Relaxed structures from a DFT study of N on O's site in amorphous Ga-Zn oxide (Ga:Zn = 1:1)

They can include metastable forms and reference structures, such as a clean host or a free molecule. Learned potentials proposed many of the starting structures, and made any amorphous part.

A periodic cell (Ga36NO89Zn36, charge -1), relaxed in HSE06:
162
Lattice="12.6973 0 0 0 12.6973 0 0 0 12.6973" pbc="T T T"
Zn 2.514 7.8 0.027
O 8.045 1.008 0.107
Zn 7.086 7.307 0.109
O 5.42 1.012 0.162
O 0.436 7.196 0.267
Zn 6.697 2.469 0.485
Zn 3.628 0.996 0.756
O 2.866 11.932 0.926
Ga 0.619 5.427 1.031
O 7.186 11.278 0.966
Zn 11.999 8.735 1.233
O 10.28 12.329 1.332
Ga 11.299 1.297 1.503
O 5.833 6.221 1.542
O 7.853 8.462 1.46
Ga 8.429 12.586 1.523
Zn 10.09 4.619 1.565
Zn 1.046 11.816 1.555
O 0.365 0.989 1.827
O 3.069 8.223 1.81
N 2.04 4.912 2.101
O 11.8 5.397 2.135
O 0.524 9.995 2.098
O 7.049 3.375 2.173
Ga 6.887 9.828 2.166
O 10.457 2.776 2.287
Zn 2.665 3.263 2.391
O 8.699 5.783 2.378
O 3.571 1.729 2.595
Ga 6.944 5.17 2.571
Zn 4.637 7.394 2.647
Ga 8.961 7.614 2.64
O 10.741 8.006 2.568
Ga 1.771 8.909 2.866
O 7.884 0.696 3.061
O 5.539 9.065 3.136
Ga 11.773 6.725 3.388
O 7.981 10.611 3.398
O 0.829 7.389 3.469
Ga 7.467 2.38 3.639
Ga 2.012 5.904 3.633
O 4.931 11.87 3.619
Zn 0.577 1.121 3.746
Ga 3.658 0.442 3.904
O 1.929 12.378 3.879
O 11.322 0.849 3.962
Zn 6.776 12.108 3.985
Ga 10.492 2.495 4.104
O 3.674 6.466 4.17
O 6.429 5.253 4.321
Zn 4.416 10.111 4.305
O 8.408 7.988 4.426
O 2.474 9.679 4.399
O 8.839 2.943 4.729
Zn 10.739 11.995 4.947
O 6.227 2.252 4.991
Ga 1.486 11.053 5.043
O 1.511 2.192 5.052
O 1.127 5.254 5.121
O 11.243 6.504 5.104
Ga 8.227 9.869 5.077
O 11.509 3.362 5.45
Zn 7.205 6.639 5.386
O 10.029 10.179 5.395
Zn 5.689 4.013 5.589
O 12.461 11.092 5.58
O 3.94 0.735 5.717
Ga 0.654 3.632 5.729
O 7.293 11.493 5.752
Zn 9.777 7.511 5.856
Ga 3.869 6.454 5.983
O 9.765 0.454 6.213
Zn 0.361 6.759 6.177
Zn 5.677 0.862 6.308
O 5.513 7.249 6.302
Zn 10.525 4.92 6.422
O 4.548 10.001 6.351
O 8.777 5.946 6.456
Zn 2.269 1.169 6.55
Zn 8.053 2.721 6.581
Ga 11.414 9.751 6.58
O 2.349 7.118 6.718
O 7.595 8.992 6.748
Zn 10.983 1.791 6.812
O 4.195 4.741 6.798
O 1.945 11.702 6.832
Ga 8.343 12.354 6.979
O 12.628 8.463 7.082
Ga 5.781 8.872 7.103
O 6.765 4.023 7.364
O 12.631 1.044 7.452
O 7.173 1.054 7.483
O 9.783 3.211 7.464
O 0.995 3.687 7.548
O 10.14 8.44 7.618
Ga 3.397 10.745 7.564
O 11.748 5.941 7.717
Ga 0.206 11.949 7.665
O 11.335 11.047 7.886
Zn 8.053 5.527 8.136
Ga 8.661 9.364 8.239
Zn 2.847 3.647 8.298
Ga 5.399 4.897 8.284
O 8.56 11.201 8.34
O 2.645 1.629 8.441
Ga 2.335 7.741 8.402
Ga 11.659 7.656 8.603
O 2.508 9.541 8.611
O 4.428 11.827 8.628
Zn 0.558 2.193 8.875
Zn 0.124 4.957 8.95
O 6.434 6.267 8.896
O 5.776 9.098 8.955
O 3.825 6.943 9.186
Ga 9.707 3.248 9.283
Ga 3.695 0.559 9.524
Zn 7.015 1.123 9.476
O 1.042 6.919 9.497
O 4.324 4.136 9.563
O 0.508 11.719 9.559
O 8.885 4.819 9.702
O 11.484 3.448 9.847
Zn 11.322 10.806 9.775
O 8.79 1.81 9.905
Ga 5.471 7.495 9.87
O 12.19 9.06 9.926
Zn 5.545 10.774 9.896
O 5.175 1.555 9.991
O 1.685 4.24 9.97
O 8.693 9.242 10.063
Zn 1.288 9.896 10.085
O 10.946 6.87 10.341
Zn 8.537 11.16 10.316
Zn 2.782 5.813 10.368
O 6.931 12.115 10.566
O 0.707 1.79 10.778
O 2.768 12.427 10.924
Ga 4.752 3.004 11.04
O 10.209 11.847 11.023
Ga 0.927 0.019 11.074
Ga 9.648 5.719 11.084
Zn 12.651 7.478 11.14
Zn 9.784 8.46 11.431
Zn 9.469 1.057 11.515
Ga 1.688 3.217 11.491
O 5.601 7.303 11.639
Ga 11.533 3.315 11.714
O 2.3 9.483 11.678
O 5.031 10.833 11.787
O 3.247 2.596 12.102
O 5.856 3.92 12.126
O 8.789 6.943 12.058
Ga 3.258 10.965 12.149
O 3.044 6.015 12.203
O 10.225 4.466 12.298
Ga 6.235 12.198 12.321
O 11.065 1.704 12.388
O 0.096 11.793 12.398
O 0.368 4.041 12.467
Zn 4.886 5.609 12.577
O 10.837 9.533 12.623
Ga 11.029 11.332 12.619
